Relaxed structures from a DFT study of interstitial Ag in InAl7N8 (Cm)

They can include metastable forms and reference structures, such as a clean host or a free molecule. Learned potentials proposed many of the starting structures, and made any amorphous part.

A periodic cell (AgAl28In4N32, charge +2, atomic moments summing to 0.8 μB), relaxed in r2SCAN:
65
Lattice="-5.0701 6.3149 5.4776 5.0701 6.3149 -5.4776 -5.1002 6.3149 -5.4806" pbc="T T T"
Al -0.051 10.975 -8.182
N -0.733 9.409 -7.435
Al -2.614 9.424 -7.336
Al -2.522 12.609 -7.331
N -0.608 12.573 -7.291
Al -2.786 15.793 -7.064
Al -4.995 9.438 -5.529
N -3.107 9.427 -5.491
In -0.031 9.438 -5.479
In -5.101 12.544 -5.47
N -3 12.58 -5.472
N 2.13 9.638 -5.408
Al -0.089 12.598 -5.447
N -3.259 15.733 -5.31
Ag 2.091 7.557 -5.115
Al -2.53 10.992 -4.567
N -0.638 7.683 -4.486
Al -2.55 7.832 -4.542
N -0.663 11.121 -4.456
Al -2.585 14.142 -4.473
N -5.579 8.032 -4.433
N -5.854 10.801 -4.427
N -5.781 14.218 -4.444
N -5.794 17.198 -4.445
N -3.212 10.902 -2.798
N -3.214 4.682 -2.665
Al -0.03 4.691 -2.739
N 1.881 4.713 -2.732
Al -4.986 7.778 -2.67
N -3.129 7.84 -2.719
Al 0.006 7.829 -2.723
Al -5.1 11.001 -2.708
Al -0.041 11.004 -2.713
Al -5.128 14.156 -2.702
N 1.942 7.944 -2.65
N -3.205 14.154 -2.64
N -0.692 6.256 -1.953
N -5.91 9.393 -2.033
N -0.739 12.563 -1.956
Al -2.619 12.466 -1.926
Al -2.49 3.145 -1.8
N -0.58 3.103 -1.812
Al -2.579 6.267 -1.825
Al -2.487 9.391 -1.835
N -0.571 9.417 -1.799
Al -7.635 12.596 -1.814
N -5.74 12.556 -1.848
N -3.385 12.025 -0.224
N -3.216 6.36 -0.009
N -2.988 9.326 -0.024
In -5.095 9.399 -0.019
Al -5.265 12.446 -0.007
N -8.092 12.564 0.017
In -0.058 12.579 0.015
Al -0.093 9.396 0.083
Al -2.649 4.928 0.933
N -5.787 7.736 1.014
Al -2.555 7.837 0.969
Al -2.56 10.86 0.958
Al -7.691 11.003 1.021
N -5.835 11.031 1.029
Al -1.795 2.804 1.73
N -3.175 4.681 2.771
Al -5.117 7.82 2.752
N -3.206 7.822 2.762

A periodic cell (AgAl28In4N32, charge +1), relaxed in r2SCAN:
65
Lattice="-5.0701 6.3149 5.4776 5.0701 6.3149 -5.4776 -5.1002 6.3149 -5.4806" pbc="T T T"
Al -0.046 11.031 -8.162
N -0.765 9.465 -7.448
Al -2.647 9.488 -7.341
Al -2.543 12.628 -7.344
N -0.627 12.635 -7.315
Al -2.633 15.774 -7.329
Ag 0.843 7.046 -6.043
N 2.11 9.441 -5.467
N -3.197 9.529 -5.503
In -0.051 9.508 -5.483
N -2.994 12.629 -5.515
Al -0.054 12.648 -5.466
N -3.221 15.719 -5.507
Al -1.135 6.229 -5.372
N 2.634 6.286 -5.445
Al -2.569 11.072 -4.568
Al -2.545 14.191 -4.582
Al 2.728 7.933 -4.472
Al -2.757 8.011 -4.482
N -5.767 10.96 -4.496
N -0.697 11.18 -4.496
N -5.795 14.304 -4.532
N -5.601 17.183 -4.453
N -0.865 7.832 -4.447
N -5.574 8.072 -4.439
Al -0.052 4.752 -2.755
N 1.878 4.756 -2.77
Al -0.043 7.866 -2.765
N 1.893 7.874 -2.761
Al 0.006 11.028 -2.786
Al -5.174 14.247 -2.812
N -3.177 14.206 -2.757
Al -5.094 7.928 -2.67
N -3.211 7.924 -2.659
Al -5.136 11.042 -2.749
N -3.188 11.045 -2.745
N -3.236 4.699 -2.642
N -0.54 12.63 -2.066
N -0.731 6.312 -1.994
N -5.821 9.494 -1.958
Al -7.777 12.635 -1.972
N -0.595 9.473 -1.861
N -5.864 12.622 -1.898
Al -2.386 12.576 -1.95
Al -2.498 3.144 -1.825
N -0.589 3.157 -1.829
Al -2.615 6.313 -1.826
Al -2.506 9.488 -1.833
Al -0.012 3.208 0
N -3.178 6.311 0.011
In 0.003 6.314 -0.047
Al -0.032 9.424 -0.027
In -5.069 9.54 -0.017
N -2.961 9.502 -0.006
N -8.057 12.614 -0.009
In -0.099 12.629 -0.022
Al -2.536 4.737 0.916
Al -2.561 7.897 0.902
N -5.744 7.815 0.958
Al -7.864 10.895 1.021
Al -2.401 11.004 0.968
N -5.973 11.053 1.074
N -3.187 4.705 2.704
Al -5.08 7.926 2.686
N -3.197 7.927 2.7

A periodic cell (AgAl28In4N32, atomic moments summing to 0.7 μB), relaxed in r2SCAN:
65
Lattice="-5.0701 6.3149 5.4776 5.0701 6.3149 -5.4776 -5.1002 6.3149 -5.4806" pbc="T T T"
Al -0.083 11.043 -8.123
N -0.76 9.453 -7.44
Al -2.632 9.487 -7.339
N -0.656 12.647 -7.305
Al -2.557 12.651 -7.342
Al -2.645 15.793 -7.342
N -2.944 6.317 -5.464
N 2.688 6.38 -5.514
In -0.009 9.356 -5.498
N 2.102 9.442 -5.47
N -3.207 9.55 -5.51
In -5.091 12.648 -5.486
N -2.985 12.646 -5.51
Al -0.045 12.648 -5.471
N -3.251 15.724 -5.533
Al -1.124 6.24 -5
N -5.791 10.941 -4.555
Al -2.522 11.078 -4.59
N -0.65 11.133 -4.551
Al -2.526 14.23 -4.602
Al 2.695 7.945 -4.517
Al -2.805 8.055 -4.458
N -5.781 14.345 -4.547
N -5.57 8.07 -4.434
N -5.576 17.228 -4.445
N -0.933 7.907 -4.331
N 1.883 4.769 -2.76
N 1.877 7.886 -2.778
Al -5.164 11.028 -2.823
Al 0.012 11.036 -2.819
N -3.161 11.07 -2.774
Al -5.122 14.258 -2.819
N -3.159 14.256 -2.785
Al -0.058 4.732 -2.678
Al -5.125 7.929 -2.654
Al -0.048 7.904 -2.712
N -3.296 4.725 -2.578
N -3.246 7.938 -2.632
N -5.84 12.67 -2.165
N -0.525 12.645 -2.117
N -0.729 6.33 -1.962
N -5.842 9.497 -1.971
Al -7.681 12.649 -1.961
Al -2.362 12.701 -2.001
N -0.589 3.126 -1.795
Al -2.503 3.162 -1.826
Al -2.629 6.329 -1.802
Al -2.509 9.508 -1.835
N -0.601 9.513 -1.845
Ag -4.306 12.216 -0.631
In -0.082 12.655 -0.068
Al -0.013 3.197 -0.005
N -3.171 6.333 0.029
N -2.931 9.516 -0.002
Al -0.052 9.455 -0.032
In -5.096 9.641 0.003
Al -2.559 4.74 0.909
N -5.722 7.84 0.928
Al -2.545 7.917 0.917
Al -2.403 11.063 0.952
Al -8 10.883 1.055
N -6.166 10.925 1.294
N -3.184 4.726 2.708
Al -5.057 7.942 2.661
N -3.188 7.939 2.71

A periodic cell (AgAl56In8N64, charge +1), relaxed in r2SCAN:
129
Lattice="-10.1702 -6.3149 -0.003 10.1702 -6.3149 0.003 0.0301 -6.3149 10.9582" pbc="T T T"
N -2.962 -9.472 0.007
Al -0.02 -9.472 0.04
N 1.945 -9.472 0.03
N -8.026 -6.311 0.015
Al -5.073 -6.303 0.01
N -3.157 -6.329 0.004
In 0.027 -6.282 0.019
N 2.144 -6.318 0.018
Al 5.097 -6.325 0.013
N 7.014 -6.3 0.007
In 0.026 -0.032 0.019
Al -2.535 -11.033 0.956
N -0.645 -10.95 1.013
Al 2.556 -11.042 0.963
N -0.646 -7.993 1.013
Al -2.535 -7.91 0.956
Al 2.556 -7.901 0.962
Al -7.406 -7.808 0.955
N 4.456 -7.785 1.015
Al 7.482 -7.79 1.033
N -5.577 -7.724 1.049
N -5.714 -4.843 1.013
Al -2.689 -4.838 1.03
Al 2.764 -4.82 0.958
Ag 0.902 -3.154 1.033
N 4.593 -4.904 1.052
N -0.829 -4.672 1.068
N -0.829 -1.641 1.069
Al -0.064 -14.183 2.82
Al -5.037 -11.076 2.789
N -3.137 -11.067 2.784
Al 5.038 -11.071 2.789
Al -0.002 -11.027 2.758
N 1.916 -11.033 2.767
N -8.258 -7.899 2.756
Al -5.037 -7.868 2.789
N -3.136 -7.877 2.785
Al -0.002 -7.917 2.757
N 1.916 -7.91 2.766
Al 5.038 -7.873 2.789
N 6.945 -7.866 2.819
N -3.226 -4.763 2.816
Al -0.063 -4.761 2.819
N 1.912 -4.73 2.759
N -0.687 -9.472 3.53
N -5.804 -6.325 3.534
N 4.366 -6.304 3.537
N -0.733 -3.157 3.546
Al -2.495 -12.616 3.682
N -0.578 -12.608 3.693
Al 2.485 -12.622 3.671
Al -7.558 -9.472 3.666
N -5.64 -9.472 3.662
Al -2.567 -9.472 3.666
Al 2.581 -9.472 3.668
N 4.495 -9.471 3.679
Al 7.542 -9.472 3.686
Al -2.495 -6.328 3.682
N -0.578 -6.335 3.693
Al 2.485 -6.322 3.671
In 0.019 -15.787 5.501
In -5.068 -12.631 5.48
N -2.958 -12.637 5.492
Al -0.005 -12.621 5.539
N 1.935 -12.624 5.515
N -8.047 -9.472 5.483
Al -5.098 -9.472 5.516
N -3.142 -9.472 5.51
In 0.022 -9.472 5.488
N 2.13 -9.472 5.496
Al 5.067 -9.472 5.53
N 7.022 -9.472 5.527
In -5.068 -6.315 5.481
N -2.958 -6.307 5.492
Al -0.005 -6.323 5.538
N 1.935 -6.32 5.515
Al -2.513 -14.207 6.44
Al 2.549 -14.207 6.434
Al -7.621 -11.052 6.431
Al -2.526 -11.064 6.415
Al 7.657 -11.051 6.443
Al 2.561 -11.048 6.442
Al -2.526 -7.881 6.415
Al 2.561 -7.896 6.442
N -0.638 -14.09 6.506
N -0.652 -11.161 6.502
N -5.749 -10.938 6.477
N 4.438 -10.946 6.492
N -5.749 -8.007 6.478
N 4.438 -7.998 6.493
N -0.652 -7.783 6.502
N -0.638 -4.854 6.506
Al -5.033 -14.216 8.212
N -3.13 -14.216 8.24
Al 5.05 -14.202 8.214
N -8.244 -11.076 8.247
Al -5.12 -11.057 8.211
N -3.215 -11.072 8.203
Al -0.001 -11.058 8.241
Al 5.137 -11.043 8.214
N 7.041 -11.043 8.243
N -3.215 -7.872 8.203
Al -0.001 -7.887 8.241
Al 0.009 -14.185 8.251
N 1.926 -14.184 8.25
Al 10.179 -11.074 8.254
N 1.917 -11.046 8.256
N 1.917 -7.898 8.256
Al -2.64 -9.473 8.949
N 4.511 -9.472 8.928
N -0.679 -12.613 9.024
N -5.769 -9.472 8.984
N -0.679 -6.332 9.024
Al -2.474 -15.787 9.14
Al 2.495 -15.787 9.13
Al -7.564 -12.644 9.131
N -5.646 -12.639 9.138
Al -2.566 -12.631 9.122
Al 2.606 -12.615 9.133
N 4.525 -12.619 9.141
Al 7.604 -12.628 9.125
N -0.724 -9.472 9.06
Al 2.632 -9.472 9.089
N -0.546 -15.787 9.15
In 5.085 -15.787 10.94
N -2.911 -9.472 10.935
Al -1.032 -9.473 10.879
N 2.667 -9.473 10.94
In 5.092 -9.472 10.942

A periodic cell (AgAl56In8N64, charge +3, atomic moments summing to 1.5 μB), relaxed in r2SCAN:
129
Lattice="-10.1702 -6.3149 -0.003 10.1702 -6.3149 0.003 0.0301 -6.3149 10.9582" pbc="T T T"
In -0.003 -12.632 0.011
In -5.082 -9.473 0.038
N -2.978 -9.473 0.006
Al -0.016 -9.472 0.047
N 1.93 -9.473 0.033
In 5.091 -9.473 0.012
N -8.066 -6.323 0.018
N -3.166 -6.316 0.025
In -0.003 -6.314 0.01
N 2.104 -6.308 0.02
N 7.004 -6.315 0.028
N -2.967 -3.158 0.012
Al -5.109 -6.301 0.072
Al 5.061 -6.33 0.075
Al -0.03 -3.158 0.056
N 1.924 -3.158 0.052
Al 2.542 -11.062 0.939
Al 2.543 -7.883 0.939
Al -2.546 -11.051 0.957
N -0.675 -10.937 1.002
N -0.675 -8.008 1.002
Al -7.62 -7.893 0.966
Al -2.546 -7.894 0.957
Al 7.629 -7.896 0.959
N -5.743 -7.774 1.026
N 4.416 -7.788 1.027
N 4.428 -4.857 1.029
N -5.754 -4.843 1.024
Al -2.54 -4.734 0.956
Al 2.551 -4.738 0.969
N -0.664 -4.628 1.025
N -0.665 -1.689 1.025
Al -0.038 -11.053 2.735
N 1.867 -11.071 2.732
Al -10.138 -7.891 2.743
Al -0.038 -7.892 2.735
N 1.866 -7.875 2.732
Al 0.033 -4.74 2.746
N -3.17 -11.073 2.767
Al 5.072 -11.068 2.756
N -8.238 -7.908 2.771
Al -5.086 -7.875 2.767
N -3.17 -7.872 2.767
Al 5.072 -7.877 2.756
N 6.986 -7.887 2.774
Al 5.084 -4.755 2.771
N -3.184 -4.743 2.771
N 1.933 -4.723 2.774
N -0.689 -9.473 3.51
Al 2.449 -9.473 3.468
N -5.777 -6.303 3.54
N 4.393 -6.328 3.543
N -0.637 -3.158 3.474
Al -2.484 -12.634 3.644
Al 2.508 -12.633 3.642
Al -2.595 -9.473 3.646
N 4.387 -9.473 3.589
Al 7.657 -9.472 3.573
Al -2.484 -6.311 3.643
Al 2.509 -6.314 3.643
N -0.566 -12.637 3.668
Al -7.56 -9.473 3.655
N -5.64 -9.472 3.674
N -0.566 -6.308 3.668
Al 4.075 -9.472 5.38
In -5.03 -12.63 5.477
N -2.921 -12.617 5.49
Al 0.042 -12.609 5.489
N 1.969 -12.634 5.497
N -8.027 -9.472 5.488
Al -5.077 -9.473 5.516
N -3.116 -9.472 5.506
In 0 -9.472 5.455
N 2.197 -9.472 5.465
N 7.646 -9.473 5.476
In -5.028 -6.316 5.476
N -2.92 -6.327 5.49
Al 0.043 -6.335 5.489
N 1.969 -6.311 5.497
In 0.02 -3.158 5.468
Al 2.575 -14.22 6.447
Al -2.3 -14.077 6.437
Al 7.873 -11.181 6.44
Al -7.595 -11.039 6.444
Al -2.501 -11.031 6.438
Al -2.5 -7.913 6.438
N -0.483 -14.051 6.518
N -0.599 -11.159 6.495
Al 2.423 -11.132 6.509
N 4.347 -10.974 6.532
N -5.712 -10.949 6.495
N -5.712 -7.996 6.495
N 4.345 -7.972 6.535
N -0.599 -7.784 6.495
Al 2.424 -7.811 6.509
N -0.482 -4.895 6.519
Ag 5.983 -9.475 6.782
N -3.166 -14.229 8.216
Al -5.067 -11.016 8.239
N -3.149 -11.033 8.239
N 7.007 -11.032 8.218
Al -5.068 -7.931 8.239
N -3.149 -7.913 8.239
Al 0.068 -14.19 8.273
N 1.96 -14.196 8.263
Al -10.102 -11.07 8.271
N -8.21 -11.064 8.26
Al -0.018 -11.071 8.267
N 1.901 -11.079 8.294
Al -0.018 -7.875 8.267
N 1.901 -7.866 8.294
Al -5.172 -14.14 8.353
Al 4.998 -11.122 8.356
N -0.703 -12.645 9.008
N -5.758 -9.473 9.01
N 4.374 -9.473 9.025
N -0.702 -6.3 9.009
N -0.537 -15.787 9.143
Al -2.48 -9.473 9.147
Al -2.431 -15.788 9.176
Al 2.534 -15.788 9.152
Al 2.594 -12.658 9.173
N 4.512 -12.679 9.189
Al 7.591 -12.663 9.157
Al -7.576 -12.602 9.171
N -5.659 -12.582 9.187
Al -2.579 -12.599 9.153
N -0.56 -9.473 9.159
Al 2.467 -9.473 9.178

A periodic cell (AgAl56In8N64, charge -1), relaxed in r2SCAN:
129
Lattice="-10.1702 -6.3149 -0.003 10.1702 -6.3149 0.003 0.0301 -6.3149 10.9582" pbc="T T T"
N -2.959 -9.466 0.007
Al -0.023 -9.463 0.035
N 1.945 -9.485 0.026
In -5.119 -9.444 0.001
N 2.252 -6.383 0.005
N -8.04 -6.313 0.011
Al -5.121 -6.319 0.009
Al 5.041 -6.315 0.022
N 6.989 -6.293 0.005
In 0.012 -6.168 0.025
N -2.946 -3.175 0.015
In 0.008 -0.095 0.024
Al -1.036 -3.297 0.235
Al -2.535 -11.036 0.945
Al -2.52 -7.891 0.943
N -0.642 -10.964 0.994
Al 2.541 -11.049 0.953
N -0.629 -7.968 0.988
Al 2.575 -7.914 0.959
Al -7.468 -7.836 0.978
N 4.482 -7.805 1.033
Al 7.475 -7.787 1.03
N -5.724 -4.841 1.019
Al 2.678 -4.755 0.963
N -5.607 -7.696 1.086
Al -2.852 -4.895 1.097
N 4.552 -4.887 1.056
N -0.846 -1.66 1.097
N -1.088 -4.823 1.321
Al -0.008 -11.04 2.744
N -8.275 -7.916 2.73
Al -0.002 -7.896 2.744
Al -5.04 -11.07 2.774
N -3.13 -11.068 2.782
Al 4.967 -11.068 2.824
N 1.915 -11.036 2.763
Al -5.037 -7.855 2.794
N -3.126 -7.864 2.784
N 1.918 -7.906 2.761
Al 5.044 -7.874 2.798
N 6.941 -7.869 2.832
Al -0.036 -4.732 2.79
N 1.906 -4.711 2.75
Al -0.027 -1.62 2.759
N -3.343 -4.766 2.908
N -0.677 -9.472 3.517
N 4.369 -6.296 3.532
Al -7.567 -9.471 3.629
N -5.842 -6.338 3.553
Al 2.483 -6.3 3.644
N -0.725 -3.16 3.558
Al -2.469 -12.627 3.672
N -0.554 -12.636 3.67
Al 2.457 -12.647 3.66
N -5.634 -9.469 3.662
Al -2.558 -9.466 3.66
Al 2.561 -9.46 3.664
N 4.462 -9.454 3.691
Al 7.548 -9.485 3.681
Al -2.465 -6.303 3.675
N -0.547 -6.33 3.714
In -5.05 -12.616 5.465
N -2.941 -12.626 5.49
Al -0.001 -12.63 5.523
N 1.936 -12.629 5.505
In -10.131 -9.473 5.484
N -8.026 -9.466 5.465
Al -5.089 -9.466 5.511
N -3.129 -9.469 5.51
In 0.016 -9.477 5.493
N 2.127 -9.466 5.489
Al 5.082 -9.466 5.522
N 7.034 -9.466 5.53
In -5.042 -6.317 5.47
N -2.937 -6.315 5.5
Al 0.018 -6.311 5.523
N 1.959 -6.301 5.498
Al -2.492 -14.202 6.432
Al 2.557 -14.205 6.424
Al -2.51 -11.055 6.438
Al 7.678 -11.052 6.436
Al -7.609 -11.04 6.421
Al 2.576 -11.049 6.416
Al -2.503 -7.884 6.435
Al 2.571 -7.877 6.408
N -0.622 -14.1 6.489
N -0.636 -11.176 6.496
N -5.737 -10.931 6.477
N 4.457 -10.945 6.471
N -5.74 -8.003 6.474
N 4.449 -7.986 6.476
N -0.629 -7.761 6.472
N -0.619 -4.849 6.502
Al -4.999 -14.191 8.187
N -3.12 -14.212 8.219
Al 0.001 -14.19 8.245
N 1.926 -14.186 8.232
Al 5.061 -14.201 8.213
N -8.24 -11.064 8.236
N -3.221 -11.057 8.219
Al 5.176 -11.06 8.189
N 7.071 -11.05 8.234
Al -5.113 -11.045 8.215
N 1.982 -11.036 8.22
N -3.222 -7.87 8.213
Al -0.003 -7.883 8.216
N 1.947 -7.87 8.215
Al -0.033 -11.071 8.278
Al 10.181 -11.072 8.254
N 4.628 -9.467 8.887
N -0.778 -9.408 8.945
N -0.732 -12.67 8.988
N -5.778 -9.466 8.983
Al -2.605 -9.457 9.008
Al 2.796 -9.395 9
N -0.67 -6.325 9.017
Al -2.477 -15.783 9.135
N -0.545 -15.793 9.143
Al 2.49 -15.778 9.128
Al -7.571 -12.633 9.126
N -5.658 -12.635 9.126
Al -2.582 -12.632 9.125
Al 2.626 -12.625 9.131
N 4.546 -12.615 9.118
Al 7.608 -12.635 9.131
Ag 0.995 -10.15 10.427
In 5.09 -15.787 10.937
N -3.198 -12.672 10.944
N 2.81 -9.348 10.926

A periodic cell (AgAl56In8N64, atomic moments summing to 0.7 μB), relaxed in r2SCAN:
129
Lattice="-10.1702 -6.3149 -0.003 10.1702 -6.3149 0.003 0.0301 -6.3149 10.9582" pbc="T T T"
In -5.115 -9.454 0.011
N -2.962 -9.47 0.007
Al -0.017 -9.478 0.039
N 1.95 -9.478 0.031
N -8.028 -6.314 0.016
Al -5.102 -6.314 0.018
N -3.191 -6.346 -0.001
In -0.003 -6.283 0.023
N 2.202 -6.347 0.019
Al 5.071 -6.314 0.022
N 7 -6.286 0.006
N -2.94 -3.152 0.015
N 2.709 -3.078 0.025
In 0.026 -0.056 0.021
Al -1.043 -3.163 0.144
Al -2.531 -11.031 0.954
N -0.641 -10.957 1.006
Al 2.554 -11.048 0.961
N -0.645 -8.004 1.013
Al -2.535 -7.908 0.955
Al 2.572 -7.907 0.966
Al -7.477 -7.838 0.992
N 4.472 -7.79 1.029
Al 7.479 -7.761 1.046
N -5.717 -4.841 1.018
Al 2.721 -4.764 1.006
N -5.611 -7.708 1.073
Al -2.75 -4.867 1.059
N 4.573 -4.895 1.064
N -0.832 -1.619 1.093
N -0.938 -4.726 1.181
N -8.268 -7.909 2.742
Al -5.031 -11.073 2.789
N -3.126 -11.068 2.788
Al 5.014 -11.071 2.806
Al -0.001 -11.038 2.753
N 1.919 -11.035 2.766
Al -5.039 -7.86 2.792
N -3.13 -7.871 2.788
Al 0.003 -7.905 2.758
N 1.921 -7.908 2.766
Al 5.044 -7.871 2.799
N 6.944 -7.863 2.834
Al 10.153 -7.921 2.765
Al -0.021 -4.718 2.772
N 1.913 -4.712 2.753
N -3.27 -4.766 2.854
N -0.677 -9.473 3.528
N -5.817 -6.329 3.547
N 4.369 -6.298 3.539
N -0.719 -3.156 3.539
Al -7.563 -9.467 3.638
Al -2.466 -12.623 3.68
N -0.552 -12.633 3.676
Al 2.475 -12.639 3.663
N -5.634 -9.469 3.664
Al -2.559 -9.469 3.667
Al 2.579 -9.467 3.664
N 4.487 -9.465 3.686
Al 7.559 -9.477 3.678
Al -2.468 -6.314 3.68
N -0.551 -6.317 3.691
Al 2.485 -6.304 3.657
In -5.052 -12.623 5.474
N -2.942 -12.631 5.494
Al 0.005 -12.632 5.52
N 1.944 -12.627 5.509
In -10.133 -9.477 5.476
N -8.027 -9.469 5.471
Al -5.09 -9.468 5.514
N -3.131 -9.47 5.514
In 0.03 -9.475 5.49
N 2.138 -9.468 5.491
Al 5.087 -9.469 5.525
N 7.039 -9.471 5.524
In -5.044 -6.319 5.476
N -2.936 -6.314 5.497
Al 0.011 -6.315 5.523
N 1.953 -6.309 5.506
Al -2.491 -14.207 6.432
Al 2.561 -14.207 6.428
Al -2.518 -11.058 6.429
Al 2.585 -11.051 6.418
Al 7.678 -11.053 6.438
Al -7.608 -11.044 6.426
Al -2.507 -7.885 6.43
Al 2.575 -7.883 6.419
N -0.619 -14.102 6.489
N -0.643 -11.171 6.489
N -5.735 -10.934 6.481
N 4.462 -10.944 6.483
N -5.736 -8.005 6.481
N 4.452 -7.994 6.486
N -0.63 -7.774 6.49
N -0.619 -4.851 6.501
Al -4.999 -14.198 8.197
N -3.116 -14.217 8.225
Al 0.011 -14.203 8.239
N 1.933 -14.189 8.241
Al 5.066 -14.204 8.218
N -8.234 -11.069 8.242
N -3.21 -11.061 8.22
Al -0.029 -11.09 8.237
Al 5.172 -11.055 8.203
Al -5.109 -11.049 8.218
N 1.973 -11.043 8.223
N 7.068 -11.049 8.237
N -3.208 -7.875 8.215
Al 0.006 -7.882 8.233
N 1.947 -7.879 8.233
Al 0.017 -4.759 8.248
N 4.604 -9.466 8.916
N -0.713 -12.667 8.991
N -5.765 -9.468 8.992
Al -2.62 -9.464 9.007
N -0.757 -9.428 9.036
Al 2.775 -9.403 9.027
N -0.666 -6.326 9.02
Al -2.472 -15.787 9.139
N -0.541 -15.796 9.148
Al 2.501 -15.784 9.132
Al -7.558 -12.633 9.133
N -5.643 -12.637 9.134
Al -2.577 -12.638 9.124
Al 2.629 -12.628 9.132
N 4.545 -12.617 9.133
Al 7.614 -12.631 9.131
Ag 0.975 -10.234 10.416
In 5.092 -15.784 10.95

A periodic cell (AgAl56In8N64, charge +2, atomic moments summing to 0.8 μB), relaxed in r2SCAN:
129
Lattice="-10.1702 -6.3149 -0.003 10.1702 -6.3149 0.003 0.0301 -6.3149 10.9582" pbc="T T T"
N -2.973 -9.472 0.005
Al -0.013 -9.472 0.038
N 1.947 -9.472 0.027
In -10.147 -6.329 0.007
N -8.029 -6.306 0.011
Al -5.064 -6.295 0.006
N -3.151 -6.329 0.006
In 0.024 -6.3 0.01
N 2.142 -6.322 0.014
Al 5.106 -6.333 0.009
N 7.02 -6.3 0.009
Al -2.534 -11.038 0.961
Al 2.559 -11.034 0.962
N -0.649 -10.944 1.013
N -0.65 -8 1.013
Al -2.534 -7.905 0.961
Al 2.559 -7.909 0.961
Al -7.399 -7.759 0.976
N 4.459 -7.783 1.016
Al 7.496 -7.792 1.029
N -5.579 -7.726 1.047
Al 2.771 -4.868 0.978
N 4.592 -4.902 1.05
N -5.711 -4.845 1.013
Al -2.675 -4.837 1.026
N -0.798 -4.67 1.055
Ag 0.936 -3.154 1.119
N -0.798 -1.645 1.056
N -8.257 -7.9 2.746
N 1.913 -4.729 2.748
Al -0.076 -14.168 2.83
Al -5.032 -11.075 2.798
N -3.138 -11.066 2.783
Al 5.047 -11.07 2.788
Al -0.001 -11.022 2.758
N 1.917 -11.033 2.763
Al -5.033 -7.869 2.798
N -3.138 -7.878 2.783
Al -0.002 -7.922 2.758
N 1.917 -7.911 2.763
Al 5.047 -7.874 2.788
N 6.958 -7.865 2.814
N -3.213 -4.764 2.81
Al -0.074 -4.776 2.828
N -0.687 -9.472 3.531
N -5.802 -6.325 3.532
N 4.368 -6.304 3.535
N -0.724 -3.157 3.537
Al -2.497 -12.613 3.685
N -0.58 -12.6 3.695
Al 2.488 -12.612 3.673
Al -7.549 -9.472 3.676
N -5.639 -9.472 3.661
Al -2.565 -9.472 3.669
Al 2.585 -9.472 3.667
N 4.501 -9.472 3.679
Al 7.546 -9.472 3.684
Al -2.497 -6.331 3.685
N -0.58 -6.343 3.694
Al 2.488 -6.332 3.673
In 0.018 -15.787 5.5
In -5.069 -12.632 5.484
N -2.961 -12.638 5.494
Al -0.008 -12.62 5.541
N 1.935 -12.627 5.51
In 5.102 -12.628 5.487
N -8.046 -9.472 5.481
Al -5.093 -9.472 5.52
N -3.141 -9.472 5.509
In 0.021 -9.472 5.488
N 2.13 -9.472 5.493
Al 5.071 -9.472 5.53
N 7.024 -9.472 5.524
N -2.961 -6.307 5.493
Al -0.008 -6.324 5.54
N 1.935 -6.317 5.51
Al -2.514 -14.208 6.438
Al 2.552 -14.208 6.434
Al -7.619 -11.051 6.431
Al -2.527 -11.063 6.415
Al 2.558 -11.05 6.434
Al 7.656 -11.051 6.441
Al -2.526 -7.882 6.415
Al 2.558 -7.894 6.434
N -0.639 -14.091 6.504
N -0.653 -11.16 6.502
N -5.746 -10.938 6.479
N 4.436 -10.941 6.501
N -5.747 -8.006 6.479
N 4.435 -8.003 6.502
N -0.652 -7.784 6.502
N -0.639 -4.853 6.503
Al -5.034 -14.202 8.216
N -3.136 -14.22 8.242
Al 0.011 -14.188 8.246
N 1.928 -14.186 8.248
Al 5.058 -14.207 8.215
N -8.243 -11.073 8.245
Al -5.112 -11.052 8.211
N -3.207 -11.07 8.207
Al -0.004 -11.064 8.237
Al 5.136 -11.058 8.218
Al 10.181 -11.071 8.249
N 7.034 -11.04 8.245
N -3.207 -7.875 8.207
Al -0.004 -7.881 8.237
N 1.914 -11.053 8.251
N 1.914 -7.892 8.251
N 4.483 -9.473 8.937
N -0.679 -12.618 9.019
N -5.764 -9.472 8.988
Al -2.626 -9.472 8.954
Al 2.607 -9.472 9.04
N -0.679 -6.327 9.019
Al -2.469 -15.787 9.132
Al 2.502 -15.787 9.127
Al -7.563 -12.637 9.125
N -5.645 -12.637 9.141
Al -2.564 -12.633 9.12
Al 2.608 -12.622 9.128
N 4.526 -12.622 9.144
Al 7.606 -12.627 9.123
N -0.695 -9.472 9.076
N -0.548 -15.787 9.152
In 5.096 -15.787 10.941
N -2.895 -9.472 10.938
Al -1.017 -9.473 10.887
N 2.665 -9.473 10.926
In 5.098 -9.472 10.95
